Relaxed structures from a DFT study of Ir(C2H4) adsorbed on Ir(111)

They can include metastable forms and reference structures, such as a clean host or a free molecule. Learned potentials proposed many of the starting structures, and made any amorphous part.

A slab (C2H4Ir97), relaxed in rev-vdW-DF2 with the first 64 atoms held:
103
Lattice="10.9144 0 0 -5.4572 9.4522 0 0 0 27.5" pbc="T T F"
Ir 1.364 0.788 6
Ir 4.093 0.788 6
Ir 6.822 0.788 6
Ir 9.55 0.788 6
Ir 0 3.151 6
Ir 2.729 3.151 6
Ir 5.457 3.151 6
Ir 8.186 3.151 6
Ir -1.364 5.514 6
Ir 1.364 5.514 6
Ir 4.093 5.514 6
Ir 6.822 5.514 6
Ir -2.729 7.877 6
Ir 0 7.877 6
Ir 2.729 7.877 6
Ir 5.457 7.877 6
Ir 0 0 8.228
Ir 2.729 0 8.228
Ir 5.457 0 8.228
Ir 8.186 0 8.228
Ir -1.364 2.363 8.228
Ir 1.364 2.363 8.228
Ir 4.093 2.363 8.228
Ir 6.822 2.363 8.228
Ir -2.729 4.726 8.228
Ir 0 4.726 8.228
Ir 2.729 4.726 8.228
Ir 5.457 4.726 8.228
Ir -4.093 7.089 8.228
Ir -1.364 7.089 8.228
Ir 1.364 7.089 8.228
Ir 4.093 7.089 8.228
Ir 0 1.575 10.456
Ir 2.729 1.575 10.456
Ir 5.457 1.575 10.456
Ir 8.186 1.575 10.456
Ir -1.364 3.938 10.456
Ir 1.364 3.938 10.456
Ir 4.093 3.938 10.456
Ir 6.822 3.938 10.456
Ir -2.729 6.301 10.456
Ir 0 6.301 10.456
Ir 2.729 6.301 10.456
Ir 5.457 6.301 10.456
Ir -4.093 8.665 10.456
Ir -1.364 8.665 10.456
Ir 1.364 8.665 10.456
Ir 4.093 8.665 10.456
Ir 1.364 0.788 12.684
Ir 4.093 0.788 12.684
Ir 6.822 0.788 12.684
Ir 9.55 0.788 12.684
Ir 0 3.151 12.684
Ir 2.729 3.151 12.684
Ir 5.457 3.151 12.684
Ir 8.186 3.151 12.684
Ir -1.364 5.514 12.684
Ir 1.364 5.514 12.684
Ir 4.093 5.514 12.684
Ir 6.822 5.514 12.684
Ir -2.729 7.877 12.684
Ir 0 7.877 12.684
Ir 2.729 7.877 12.684
Ir 5.457 7.877 12.684
Ir 8.188 0 14.9
Ir 1.376 2.35 14.915
Ir 4.087 2.348 14.919
Ir -1.356 2.361 14.897
Ir 6.818 2.36 14.895
Ir -2.725 4.738 14.902
Ir 0.002 4.724 14.902
Ir 2.732 4.723 14.894
Ir 5.46 4.725 14.9
Ir -4.087 7.106 14.924
Ir -1.357 7.103 14.919
Ir 1.372 7.085 14.896
Ir 4.098 7.086 14.895
Ir -2.725 9.45 14.905
Ir -0.002 9.448 14.902
Ir -5.448 9.45 14.901
Ir -0.011 1.585 17.08
Ir 2.737 1.632 17.13
Ir 5.487 1.583 17.081
Ir 8.194 1.573 17.082
Ir -1.361 3.933 17.083
Ir 1.379 3.935 17.082
Ir 4.104 3.932 17.084
Ir 6.835 3.933 17.082
Ir -2.714 6.286 17.101
Ir 0.028 6.269 17.086
Ir 2.744 6.29 17.084
Ir 5.454 6.277 17.085
Ir -4.184 8.614 17.14
Ir -1.245 8.602 17.138
Ir 1.395 8.66 17.083
Ir 4.088 8.657 17.08
Ir -2.711 9.226 18.996
C 2.761 1.087 20.664
H 1.836 1.671 20.687
H 3.675 1.686 20.664
C -2.681 9.185 21.111
H -3.595 8.719 21.491
H -1.751 8.732 21.468

A slab (C2H4Ir97), relaxed in rev-vdW-DF2 with the first 64 atoms held:
103
Lattice="10.9144 0 0 -5.4572 9.4522 0 0 0 27.5" pbc="T T F"
Ir 1.364 0.788 6
Ir 4.093 0.788 6
Ir 6.822 0.788 6
Ir 9.55 0.788 6
Ir 0 3.151 6
Ir 2.729 3.151 6
Ir 5.457 3.151 6
Ir 8.186 3.151 6
Ir -1.364 5.514 6
Ir 1.364 5.514 6
Ir 4.093 5.514 6
Ir 6.822 5.514 6
Ir -2.729 7.877 6
Ir 0 7.877 6
Ir 2.729 7.877 6
Ir 5.457 7.877 6
Ir 0 0 8.228
Ir 2.729 0 8.228
Ir 5.457 0 8.228
Ir 8.186 0 8.228
Ir -1.364 2.363 8.228
Ir 1.364 2.363 8.228
Ir 4.093 2.363 8.228
Ir 6.822 2.363 8.228
Ir -2.729 4.726 8.228
Ir 0 4.726 8.228
Ir 2.729 4.726 8.228
Ir 5.457 4.726 8.228
Ir -4.093 7.089 8.228
Ir -1.364 7.089 8.228
Ir 1.364 7.089 8.228
Ir 4.093 7.089 8.228
Ir 0 1.575 10.456
Ir 2.729 1.575 10.456
Ir 5.457 1.575 10.456
Ir 8.186 1.575 10.456
Ir -1.364 3.938 10.456
Ir 1.364 3.938 10.456
Ir 4.093 3.938 10.456
Ir 6.822 3.938 10.456
Ir -2.729 6.301 10.456
Ir 0 6.301 10.456
Ir 2.729 6.301 10.456
Ir 5.457 6.301 10.456
Ir -4.093 8.665 10.456
Ir -1.364 8.665 10.456
Ir 1.364 8.665 10.456
Ir 4.093 8.665 10.456
Ir 1.364 0.788 12.684
Ir 4.093 0.788 12.684
Ir 6.822 0.788 12.684
Ir 9.55 0.788 12.684
Ir 0 3.151 12.684
Ir 2.729 3.151 12.684
Ir 5.457 3.151 12.684
Ir 8.186 3.151 12.684
Ir -1.364 5.514 12.684
Ir 1.364 5.514 12.684
Ir 4.093 5.514 12.684
Ir 6.822 5.514 12.684
Ir -2.729 7.877 12.684
Ir 0 7.877 12.684
Ir 2.729 7.877 12.684
Ir 5.457 7.877 12.684
Ir 2.732 -0.001 14.9
Ir 5.461 0.012 14.901
Ir -1.356 2.359 14.896
Ir 1.369 2.36 14.895
Ir 4.099 2.38 14.924
Ir 6.828 2.377 14.919
Ir 0.002 4.726 14.9
Ir 2.738 4.724 14.901
Ir 5.461 4.724 14.905
Ir 8.184 4.722 14.902
Ir -1.368 7.086 14.895
Ir 1.373 7.087 14.897
Ir 4.104 7.076 14.915
Ir 6.816 7.075 14.919
Ir -5.454 9.449 14.894
Ir 2.73 9.451 14.902
Ir 8.213 1.544 17.086
Ir 0.015 1.564 17.084
Ir 2.725 1.551 17.085
Ir 5.471 1.56 17.1
Ir -1.334 3.934 17.083
Ir 1.36 3.931 17.08
Ir 4.003 3.888 17.14
Ir 6.939 3.876 17.139
Ir -2.699 6.309 17.081
Ir 0.008 6.299 17.082
Ir 2.717 6.311 17.08
Ir 5.466 6.36 17.129
Ir -4.082 8.659 17.084
Ir -1.351 8.659 17.082
Ir 1.368 8.659 17.083
Ir 4.107 8.662 17.082
Ir 5.475 4.514 18.996
C 5.487 5.849 20.648
H 6.403 6.446 20.642
H 4.564 6.436 20.659
C 5.498 4.502 21.113
H 4.581 4.043 21.496
H 6.426 4.052 21.48

A slab (C2H4Ir97), relaxed in rev-vdW-DF2 with the first 64 atoms held:
103
Lattice="10.9144 0 0 -5.4572 9.4522 0 0 0 27.5" pbc="T T F"
Ir 1.364 0.788 6
Ir 4.093 0.788 6
Ir 6.822 0.788 6
Ir 9.55 0.788 6
Ir 0 3.151 6
Ir 2.729 3.151 6
Ir 5.457 3.151 6
Ir 8.186 3.151 6
Ir -1.364 5.514 6
Ir 1.364 5.514 6
Ir 4.093 5.514 6
Ir 6.822 5.514 6
Ir -2.729 7.877 6
Ir 0 7.877 6
Ir 2.729 7.877 6
Ir 5.457 7.877 6
Ir 0 0 8.228
Ir 2.729 0 8.228
Ir 5.457 0 8.228
Ir 8.186 0 8.228
Ir -1.364 2.363 8.228
Ir 1.364 2.363 8.228
Ir 4.093 2.363 8.228
Ir 6.822 2.363 8.228
Ir -2.729 4.726 8.228
Ir 0 4.726 8.228
Ir 2.729 4.726 8.228
Ir 5.457 4.726 8.228
Ir -4.093 7.089 8.228
Ir -1.364 7.089 8.228
Ir 1.364 7.089 8.228
Ir 4.093 7.089 8.228
Ir 0 1.575 10.456
Ir 2.729 1.575 10.456
Ir 5.457 1.575 10.456
Ir 8.186 1.575 10.456
Ir -1.364 3.938 10.456
Ir 1.364 3.938 10.456
Ir 4.093 3.938 10.456
Ir 6.822 3.938 10.456
Ir -2.729 6.301 10.456
Ir 0 6.301 10.456
Ir 2.729 6.301 10.456
Ir 5.457 6.301 10.456
Ir -4.093 8.665 10.456
Ir -1.364 8.665 10.456
Ir 1.364 8.665 10.456
Ir 4.093 8.665 10.456
Ir 1.364 0.788 12.684
Ir 4.093 0.788 12.684
Ir 6.822 0.788 12.684
Ir 9.55 0.788 12.684
Ir 0 3.151 12.684
Ir 2.729 3.151 12.684
Ir 5.457 3.151 12.684
Ir 8.186 3.151 12.684
Ir -1.364 5.514 12.684
Ir 1.364 5.514 12.684
Ir 4.093 5.514 12.684
Ir 6.822 5.514 12.684
Ir -2.729 7.877 12.684
Ir 0 7.877 12.684
Ir 2.729 7.877 12.684
Ir 5.457 7.877 12.684
Ir 0.017 0.005 14.89
Ir 2.738 0.026 14.93
Ir 5.447 0 14.894
Ir -1.359 2.363 14.903
Ir 1.392 2.355 14.924
Ir 4.089 2.355 14.924
Ir 6.808 2.353 14.913
Ir -0.002 4.718 14.898
Ir 2.724 4.709 14.895
Ir 5.445 4.707 14.914
Ir 8.17 4.712 14.9
Ir -4.088 7.09 14.901
Ir -1.369 7.088 14.896
Ir 1.361 7.084 14.89
Ir 4.097 7.087 14.889
Ir 2.736 9.446 14.891
Ir 5.582 1.462 17.114
Ir 0.008 1.57 17.073
Ir 8.228 1.556 17.082
Ir -1.372 3.934 17.08
Ir 6.814 3.919 17.135
Ir 1.348 3.959 17.076
Ir 4.058 4.076 17.111
Ir -2.727 6.285 17.08
Ir -0.002 6.292 17.08
Ir 2.726 6.318 17.071
Ir 5.472 6.319 17.084
Ir -1.34 8.626 17.077
Ir 1.383 8.633 17.075
Ir -4.085 8.656 17.071
Ir 4.111 8.658 17.074
Ir 2.713 1.553 17.402
Ir 4.673 2.683 19
C 2.202 1.249 19.475
H 2.132 0.165 19.637
H 1.221 1.716 19.642
C 3.307 1.897 20.253
H 3.902 1.187 20.864
H 2.981 2.766 20.859
